Relaxed structures from a DFT study of interstitial H at the Ga core of the 90° Shockley partial in GaAs (F-43m)

They can include metastable forms and reference structures, such as a clean host or a free molecule. Learned potentials proposed many of the starting structures, and made any amorphous part.

The defect in the dipole's cell (As288Ga288H, charge +1), relaxed in r2SCAN:
577
Lattice="19.6274 -19.6999 0.0151 21.968 19.6999 -0.0305 0 0 16.0337" pbc="T T T"
As 20.425 -16.823 0.014
Ga 22.714 -15.992 0.014
As 15.676 -13.528 0.013
As 22.617 -13.536 0.01
Ga 17.997 -12.707 0.014
As 10.977 -10.25 0.024
As 17.966 -10.247 0.01
As 24.873 -10.232 0.001
Ga 20.285 -9.432 0.007
As 20.322 -6.973 0.006
As 27.197 -6.985 0
Ga 29.5 -6.198 0.02
Ga 8.589 -6.121 0.019
Ga 15.701 -6.148 0.002
Ga 22.639 -6.15 0.003
As 36.223 -3.794 -0.011
As 8.494 -3.662 0.021
As 22.763 -3.689 0
As 29.558 -3.741 0.013
Ga 3.802 -2.864 0.018
Ga 18.198 -2.868 0
Ga 25.083 -2.859 -0.007
As 18.548 -0.423 -0.001
Ga 1.096 0.419 0.026
As 35.441 2.829 0.006
As 21.146 2.876 -0.005
Ga 23.477 3.714 -0.006
Ga 37.752 3.714 -0.009
Ga 16.668 3.768 -0.003
As 30.599 6.109 0.032
As 16.711 6.197 0.004
As 23.582 6.167 -0.002
Ga 19.009 6.998 -0.002
Ga 25.911 6.98 0.003
Ga 32.936 6.96 0.002
As 12.128 9.412 -0.011
As 19.02 9.441 0.003
As 25.944 9.44 0
Ga 14.425 10.207 0.027
Ga 21.318 10.268 -0.005
Ga 28.269 10.262 0.013
As 21.276 12.722 -0.008
As 28.24 12.726 -0.003
Ga 16.683 13.465 -0.008
Ga 23.578 13.546 -0.01
As 23.466 16.001 -0.019
Ga 18.844 16.801 -0.018
As 3.439 -0.413 0.085
Ga 7.861 0.399 0.06
Ga 30.585 3.623 0.087
As 14.399 12.645 0.069
Ga 31.868 -3.013 0.217
Ga 14.271 0.664 0.163
H 12.69 0.48 0.597
As 32.425 -0.624 0.726
Ga 11.25 0.627 1.543
As 34.72 -0.615 1.744
Ga 12.171 -6.063 1.948
As 12.231 -3.574 1.861
As 28.79 -0.472 1.949
Ga 24.333 0.431 1.932
As 10.941 3.007 1.911
Ga 8.69 7.02 1.949
As 16.977 -16.813 2.014
Ga 19.281 -15.982 2.019
As 19.165 -13.53 2.015
As 26.036 -13.501 1.993
Ga 14.468 -12.742 2.019
Ga 21.47 -12.711 2.013
As 14.463 -10.259 2.012
As 21.435 -10.257 2.009
As 28.299 -10.251 1.99
Ga 30.61 -9.505 2.002
Ga 9.813 -9.391 2.033
Ga 16.798 -9.434 2.016
Ga 23.736 -9.43 2.008
As 30.601 -7.079 2.009
As 16.839 -6.965 2.02
As 23.765 -6.978 2.006
As 9.821 -6.898 2.02
Ga 19.176 -6.153 2.012
Ga 26.069 -6.17 2.002
As 5.016 -3.668 2.03
As 19.307 -3.691 2.016
As 26.164 -3.714 1.998
Ga 35.102 -3.034 2.009
Ga 21.646 -2.855 2.001
Ga 28.468 -2.929 2.014
Ga 14.675 -2.835 1.975
As 21.979 -0.408 1.984
Ga 17.531 0.42 2.035
Ga 39.265 0.434 1.974
As 4.229 2.875 2.005
As 17.721 2.876 2.006
As 24.638 2.878 1.987
Ga 34.152 3.577 2.01
Ga 20.029 3.706 2.003
Ga 27.01 3.675 1.998
Ga 6.479 3.761 1.968
Ga 13.222 3.812 1.992
As 27.087 6.143 2.002
As 34.098 6.077 1.997
As 13.261 6.232 2
As 20.127 6.159 2.004
Ga 29.434 6.946 2.043
Ga 15.569 6.985 2.011
Ga 22.437 6.992 2.003
As 15.575 9.419 2.026
As 22.469 9.449 2.002
As 29.459 9.433 2.017
Ga 17.866 10.241 2.009
Ga 24.784 10.274 2.003
As 17.826 12.688 2.008
As 24.755 12.735 1.998
Ga 20.111 13.525 1.998
Ga 27.073 13.57 2.004
As 19.999 15.978 1.986
Ga 22.278 16.818 1.983
As 21.95 19.274 1.99
Ga 32.886 -6.3 2.116
Ga 7.333 -2.792 2.066
As 15.232 -0.419 2.085
Ga 4.632 0.428 2.076
As 31.706 2.775 2.139
As 32.85 -3.87 2.24
As 7.019 -0.337 2.217
Ga 31.033 0.401 2.456
As 11.759 -0.39 3.717
Ga 11.161 -2.795 3.925
As 38.07 -0.428 3.917
Ga 27.646 0.41 3.903
Ga 35.687 0.418 3.882
As 20.433 -16.821 4.021
Ga 22.722 -15.99 4.027
As 15.672 -13.54 4.018
As 22.612 -13.541 4.018
Ga 17.995 -12.716 4.017
Ga 24.901 -12.717 4.013
As 10.978 -10.26 4.029
As 17.968 -10.257 4.015
As 24.86 -10.271 4.01
Ga 27.153 -9.473 4
Ga 13.301 -9.389 4.008
Ga 20.287 -9.439 4.013
As 20.325 -6.981 4.011
As 27.154 -7.04 4.006
As 13.32 -6.898 3.988
Ga 29.463 -6.331 4.012
Ga 22.638 -6.152 4.008
Ga 15.677 -6.112 4.02
Ga 8.664 -6.01 4.032
As 29.457 -3.916 4.002
As 36.232 -3.767 4.033
As 22.759 -3.696 4.003
As 15.776 -3.642 4.03
As 8.68 -3.5 4.037
Ga 3.776 -2.875 4.023
Ga 18.163 -2.85 4.016
Ga 25.074 -2.872 3.998
As 3.433 -0.421 4.027
As 25.348 -0.419 3.973
Ga 1.116 0.424 4
Ga 14.061 0.431 4.045
Ga 20.882 0.426 4.02
As 28.148 2.832 4.025
As 14.29 2.886 3.974
As 21.156 2.876 4.004
As 35.412 2.86 3.998
As 7.56 3.002 3.999
Ga 16.593 3.696 4.006
Ga 23.489 3.708 3.996
Ga 37.75 3.702 3.981
Ga 9.828 3.834 3.967
As 16.679 6.146 4.014
As 23.594 6.169 4.002
As 9.835 6.255 3.95
Ga 32.938 6.947 4.011
Ga 12.132 7.021 4.006
Ga 18.981 6.967 4.007
Ga 25.925 6.991 4.003
As 12.125 9.446 4.009
As 19.007 9.417 4.008
As 25.965 9.46 4.003
Ga 14.434 10.197 4.039
Ga 21.305 10.254 4.007
Ga 28.296 10.301 4.013
As 21.266 12.708 4.002
As 28.298 12.786 4.003
Ga 16.684 13.483 4.02
Ga 23.567 13.534 3.999
As 23.449 15.988 3.99
Ga 18.846 16.82 3.982
As 18.532 -0.407 4.078
Ga 30.569 3.615 4.134
As 30.594 6.101 4.075
As 14.418 12.625 4.08
Ga 31.666 -3.041 4.244
Ga 8.057 0.615 4.308
As 31.153 -0.637 4.772
Ga 10.286 0.611 5.374
As 28.849 -0.62 5.762
As 34.773 -0.478 5.929
Ga 39.243 0.422 5.932
As 10.934 2.932 5.92
As 16.954 -16.822 6.019
Ga 19.266 -15.994 6.024
As 19.156 -13.539 6.025
As 26.036 -13.498 6.03
Ga 14.505 -12.699 6.022
Ga 21.463 -12.72 6.024
As 21.427 -10.265 6.02
As 14.481 -10.231 6.009
As 28.302 -10.25 6.006
Ga 30.605 -9.48 6.031
Ga 9.813 -9.394 6.033
Ga 16.812 -9.422 6.016
Ga 23.727 -9.441 6.012
As 30.599 -7.051 6.039
As 16.851 -6.961 6.01
As 23.752 -6.992 6.014
As 9.822 -6.902 6.033
Ga 19.185 -6.152 6.013
Ga 26.056 -6.2 6.012
Ga 12.168 -6.058 6.013
As 26.125 -3.754 6.011
As 4.991 -3.699 6.019
As 19.315 -3.696 6.008
As 12.222 -3.568 6.015
Ga 28.423 -3.024 5.987
Ga 21.652 -2.861 6.008
Ga 35.075 -2.942 6.02
Ga 7.294 -2.81 6.025
As 21.99 -0.415 6.016
Ga 24.308 0.443 5.997
As 4.224 2.88 6.019
As 17.697 2.868 6.013
As 24.62 2.887 6.009
Ga 13.222 3.728 5.987
Ga 20.016 3.693 6.005
Ga 26.976 3.703 6.002
Ga 34.232 3.693 6.04
Ga 6.484 3.763 6.03
As 13.252 6.172 5.994
As 20.12 6.151 6.01
As 27.075 6.163 6.015
As 34.151 6.156 6.014
Ga 8.696 7.015 5.974
Ga 15.552 6.965 6.021
Ga 22.433 6.98 6.005
As 15.57 9.405 6.04
As 22.465 9.437 6.008
As 29.453 9.452 6.025
Ga 17.865 10.224 6.013
Ga 24.78 10.259 6.007
As 17.835 12.669 6.012
As 24.745 12.718 6.002
Ga 20.112 13.532 6.004
Ga 27.06 13.547 6.002
As 20 15.989 5.991
Ga 22.282 16.828 5.993
As 21.968 19.288 5.97
Ga 32.894 -6.288 6.094
Ga 14.634 -2.782 6.053
As 6.739 -0.4 6.106
Ga 4.458 0.418 6.063
Ga 17.325 0.425 6.068
Ga 29.418 6.975 6.051
As 32.863 -3.855 6.174
As 14.926 -0.329 6.189
As 31.906 2.827 6.153
Ga 32.548 0.445 6.462
As 10.183 -0.388 7.663
Ga 10.805 -2.777 7.921
As 25.51 -0.418 7.936
Ga 27.902 0.422 7.897
Ga 35.926 0.394 7.885
Ga 9.86 3.78 7.938
As 20.424 -16.823 8.031
Ga 22.713 -15.992 8.033
As 15.676 -13.528 8.03
As 22.617 -13.536 8.028
Ga 17.997 -12.707 8.03
Ga 24.897 -12.675 8.022
As 10.977 -10.249 8.041
As 17.966 -10.247 8.025
As 24.873 -10.232 8.019
Ga 13.31 -9.414 8.018
Ga 20.285 -9.432 8.024
Ga 27.175 -9.43 8.009
As 20.322 -6.973 8.022
As 27.197 -6.984 8.018
As 13.35 -6.94 7.995
Ga 22.639 -6.15 8.019
Ga 29.501 -6.198 8.036
Ga 8.589 -6.116 8.038
Ga 15.699 -6.139 8.016
As 36.223 -3.792 8.006
As 8.495 -3.659 8.04
As 15.827 -3.681 8.008
As 22.763 -3.69 8.016
As 29.559 -3.741 8.03
Ga 3.802 -2.863 8.036
Ga 18.188 -2.866 8.014
Ga 25.083 -2.859 8.009
As 18.535 -0.422 8.01
As 38.221 -0.434 7.969
Ga 1.097 0.419 8.043
Ga 20.857 0.427 7.996
As 35.441 2.829 8.022
As 7.621 2.883 8.006
As 21.143 2.875 8.012
As 28.185 2.861 7.983
As 14.359 3.002 8.01
Ga 23.474 3.713 8.01
Ga 37.752 3.714 8.008
Ga 16.641 3.757 8.016
As 30.599 6.109 8.049
As 9.834 6.212 7.967
As 16.708 6.19 8.023
As 23.58 6.167 8.015
Ga 12.131 6.988 7.996
Ga 19.003 6.996 8.015
Ga 25.91 6.98 8.02
Ga 32.936 6.961 8.019
As 12.128 9.416 8.005
As 19.02 9.441 8.02
As 25.943 9.44 8.017
Ga 14.425 10.209 8.044
Ga 21.317 10.268 8.012
Ga 28.269 10.263 8.03
As 21.276 12.722 8.009
As 28.241 12.727 8.015
Ga 16.683 13.466 8.009
Ga 23.578 13.546 8.007
As 23.467 16.001 7.998
Ga 18.844 16.801 7.999
As 3.44 -0.413 8.102
Ga 7.892 0.403 8.089
Ga 30.585 3.624 8.103
As 14.4 12.647 8.086
Ga 31.869 -3.013 8.233
Ga 13.878 0.622 8.281
As 32.426 -0.624 8.743
Ga 11.636 0.616 9.331
As 34.72 -0.614 9.76
As 12.236 -3.564 9.874
Ga 24.335 0.431 9.945
As 10.966 2.938 9.918
As 16.976 -16.813 10.031
Ga 19.28 -15.981 10.036
As 19.165 -13.529 10.032
As 26.039 -13.502 10.01
Ga 14.468 -12.741 10.036
Ga 21.469 -12.711 10.029
As 14.463 -10.258 10.029
As 21.435 -10.256 10.026
As 28.3 -10.252 10.008
Ga 30.609 -9.503 10.019
Ga 9.813 -9.387 10.049
Ga 16.798 -9.433 10.031
Ga 23.735 -9.429 10.025
As 30.601 -7.077 10.026
As 16.838 -6.965 10.032
As 23.765 -6.977 10.023
As 9.824 -6.894 10.036
Ga 19.176 -6.153 10.027
Ga 26.069 -6.169 10.019
Ga 12.173 -6.049 9.964
As 5.018 -3.668 10.047
As 19.306 -3.692 10.028
As 26.163 -3.713 10.015
Ga 35.102 -3.033 10.026
Ga 21.644 -2.856 10.016
Ga 28.467 -2.929 10.03
Ga 14.679 -2.809 9.991
As 28.789 -0.472 9.966
As 21.982 -0.408 9.991
Ga 17.504 0.418 10.039
Ga 39.265 0.434 9.991
As 4.23 2.875 10.021
As 17.718 2.873 10.018
As 24.638 2.878 10.003
Ga 34.152 3.577 10.027
Ga 20.022 3.705 10.019
Ga 27.01 3.675 10.015
Ga 6.482 3.758 9.983
Ga 13.206 3.831 9.98
As 27.087 6.144 10.018
As 34.098 6.078 10.014
As 13.267 6.246 10.019
As 20.127 6.158 10.019
Ga 8.694 7.018 9.965
Ga 15.572 6.991 10.026
Ga 22.435 6.992 10.02
As 15.578 9.424 10.043
As 22.469 9.449 10.019
As 29.46 9.435 10.033
Ga 17.868 10.245 10.025
Ga 24.783 10.275 10.02
As 17.827 12.691 10.025
As 24.756 12.735 10.015
Ga 20.112 13.526 10.015
Ga 27.073 13.571 10.021
As 19.999 15.979 10.003
Ga 22.278 16.819 10
As 21.951 19.275 10.006
Ga 32.886 -6.299 10.133
Ga 7.336 -2.791 10.086
As 15.215 -0.4 10.057
Ga 4.637 0.428 10.091
Ga 29.435 6.948 10.059
As 7.022 -0.338 10.233
As 31.706 2.775 10.156
As 32.85 -3.869 10.257
Ga 31.032 0.401 10.473
As 11.752 -0.353 11.667
Ga 11.183 -2.747 11.933
As 38.07 -0.427 11.934
Ga 27.645 0.41 11.92
Ga 35.687 0.418 11.899
Ga 9.848 3.813 11.941
As 20.432 -16.821 12.038
Ga 22.722 -15.99 12.041
As 15.672 -13.539 12.034
As 22.612 -13.54 12.034
Ga 17.995 -12.716 12.034
Ga 24.901 -12.717 12.027
As 10.978 -10.259 12.046
As 17.967 -10.256 12.031
As 24.86 -10.271 12.026
Ga 27.153 -9.472 12.016
Ga 13.3 -9.386 12.025
Ga 20.286 -9.439 12.029
As 20.324 -6.981 12.027
As 27.153 -7.039 12.023
As 13.32 -6.895 12.003
Ga 29.463 -6.331 12.029
Ga 22.637 -6.151 12.024
Ga 15.679 -6.116 12.033
Ga 8.668 -6.002 12.047
As 29.457 -3.916 12.019
As 36.232 -3.766 12.05
As 22.758 -3.695 12.019
As 15.781 -3.649 12.036
Ga 3.777 -2.876 12.039
Ga 18.166 -2.854 12.03
Ga 25.073 -2.871 12.015
As 3.432 -0.421 12.04
As 25.347 -0.418 11.989
Ga 1.116 0.424 12.016
Ga 14.052 0.414 12.026
Ga 20.897 0.426 12.028
As 28.148 2.833 12.042
As 14.289 2.879 11.965
As 21.159 2.877 12.017
As 35.412 2.86 12.015
As 7.568 3.001 12.012
Ga 16.586 3.693 12.013
Ga 23.491 3.71 12.012
Ga 37.75 3.703 11.998
As 16.68 6.144 12.027
As 9.84 6.242 11.961
As 23.596 6.17 12.017
Ga 32.938 6.947 12.027
Ga 12.129 7.025 12.017
Ga 18.981 6.967 12.022
Ga 25.926 6.993 12.019
As 12.124 9.45 12.027
As 19.008 9.417 12.024
As 25.967 9.462 12.019
Ga 21.306 10.254 12.023
Ga 28.298 10.304 12.029
As 21.267 12.709 12.018
As 28.302 12.788 12.019
Ga 16.684 13.484 12.037
Ga 23.567 13.534 12.015
As 23.449 15.988 12.007
Ga 18.846 16.821 11.999
As 8.695 -3.492 12.051
As 18.556 -0.412 12.064
As 30.594 6.101 12.091
Ga 14.434 10.198 12.055
As 14.418 12.626 12.097
Ga 30.569 3.615 12.151
Ga 31.666 -3.041 12.261
Ga 8.055 0.613 12.319
As 31.152 -0.636 12.789
Ga 10.301 0.625 13.352
As 28.848 -0.62 13.779
As 34.773 -0.478 13.946
Ga 39.243 0.422 13.948
As 10.933 2.938 13.928
As 16.954 -16.822 14.036
Ga 19.266 -15.993 14.04
As 19.155 -13.538 14.041
As 26.036 -13.499 14.045
Ga 14.505 -12.7 14.038
Ga 21.463 -12.72 14.04
As 21.426 -10.264 14.037
As 28.302 -10.252 14.02
As 14.481 -10.231 14.025
Ga 30.604 -9.48 14.048
Ga 9.814 -9.393 14.049
Ga 16.813 -9.424 14.033
Ga 23.727 -9.441 14.029
As 16.852 -6.963 14.026
As 23.751 -6.991 14.03
As 9.823 -6.9 14.048
Ga 19.186 -6.152 14.03
Ga 26.055 -6.199 14.028
Ga 12.169 -6.054 14.028
As 26.124 -3.753 14.028
As 4.991 -3.7 14.035
As 19.318 -3.696 14.024
As 12.222 -3.56 14.027
Ga 28.422 -3.024 14.004
Ga 21.654 -2.86 14.025
Ga 35.074 -2.942 14.037
Ga 7.296 -2.817 14.032
As 21.993 -0.414 14.032
Ga 24.311 0.443 14.015
As 4.224 2.881 14.033
As 17.705 2.872 14.022
As 24.621 2.888 14.025
Ga 13.218 3.729 13.959
Ga 20.024 3.697 14.019
Ga 26.977 3.703 14.019
Ga 6.484 3.762 14.036
As 13.253 6.172 14.007
As 20.124 6.153 14.025
As 27.076 6.164 14.032
As 34.151 6.156 14.03
Ga 8.697 7.012 13.979
Ga 15.554 6.965 14.031
Ga 22.436 6.982 14.021
As 22.466 9.438 14.024
As 29.453 9.453 14.041
Ga 17.866 10.224 14.029
Ga 24.781 10.26 14.023
As 17.835 12.669 14.028
As 24.746 12.718 14.018
Ga 20.112 13.531 14.02
Ga 27.061 13.546 14.016
As 20 15.989 14.008
Ga 22.281 16.828 14.009
As 21.968 19.287 13.986
As 30.599 -7.051 14.057
Ga 32.894 -6.289 14.111
Ga 14.644 -2.82 14.067
As 6.73 -0.407 14.11
As 15.021 -0.371 14.119
Ga 4.451 0.419 14.077
Ga 17.4 0.424 14.055
Ga 34.232 3.693 14.057
Ga 29.419 6.976 14.067
As 15.57 9.405 14.056
As 32.863 -3.855 14.191
As 31.906 2.827 14.17
Ga 32.548 0.446 14.479
As 10.16 -0.397 15.674
Ga 10.807 -2.791 15.945
Ga 27.901 0.422 15.915
Ga 35.926 0.394 15.901
Ga 9.84 3.792 15.926
Ga 24.897 -12.675 16.036
Ga 13.31 -9.417 16.034
Ga 27.175 -9.432 16.024
As 13.35 -6.942 16.01
As 15.836 -3.689 16.029
As 25.509 -0.417 15.955
As 38.22 -0.435 15.985
Ga 20.869 0.428 16.018
As 7.611 2.88 16.02
As 28.185 2.861 16
As 14.361 3.054 16.015
As 9.829 6.219 15.98
Ga 12.13 6.983 16.009
